Relaxed structures from a DFT study of the gas-phase reaction CoCp(CO) + cyclo[NHSiH2NHSiH2] → CoH(cyclo[NSiH2NHSiH2])Cp(CO); second reactant: a molecular model of a silazane ring of two Si, surface modeled: silicon nitride

They can include metastable forms and fragments. Learned potentials proposed many of the starting structures.

A free molecule (6 C, 1 Co, 11 H, 2 N, 1 O and 2 Si atoms, singlet), relaxed in ωB97X-D3(BJ):
23
pbc="F F F"
Co 0.566 0.675 -0.252
C 0.344 2.185 1.22
H -0.472 2.906 1.264
C 0.373 0.919 1.839
H -0.431 0.469 2.421
C 1.608 0.275 1.495
H 1.905 -0.729 1.79
C 2.357 1.172 0.684
H 3.337 0.979 0.252
C 1.565 2.337 0.473
H 1.849 3.203 -0.123
C -0.331 1.268 -1.65
O -0.912 1.58 -2.574
H 1.393 0.072 -1.271
N -0.514 -0.872 -0.335
Si -2.147 -1.16 0.104
H -2.426 -1.396 1.556
H -3.112 -0.096 -0.311
N -2.128 -2.596 -0.875
H -2.659 -3.446 -0.822
Si -0.46 -2.296 -1.288
H -0.187 -2.076 -2.74
H 0.482 -3.374 -0.857

The reactants' complex (6 C, 1 Co, 11 H, 2 N, 1 O and 2 Si atoms, triplet), relaxed in ωB97X-D3(BJ):
23
pbc="F F F"
Co -0.026 0.709 0.039
C 2.146 1.377 0.041
H 2.834 1.237 -0.793
C 1.329 2.52 0.272
H 1.265 3.4 -0.368
C 0.584 2.3 1.462
H -0.118 3 1.917
C 0.97 1.031 1.994
H 0.613 0.594 2.928
C 1.931 0.464 1.112
H 2.429 -0.499 1.237
C -0.651 1.099 -1.623
O -0.901 1.462 -2.681
N -1.627 -2.23 -1.618
H -1.915 -2.389 -2.566
Si -2.407 -1.475 -0.278
H -3.296 -2.338 0.543
H -3.13 -0.216 -0.575
N -0.811 -1.293 0.45
H -0.609 -1.487 1.42
Si -0.066 -2.204 -0.872
H 0.452 -3.51 -0.383
H 1.003 -1.552 -1.658
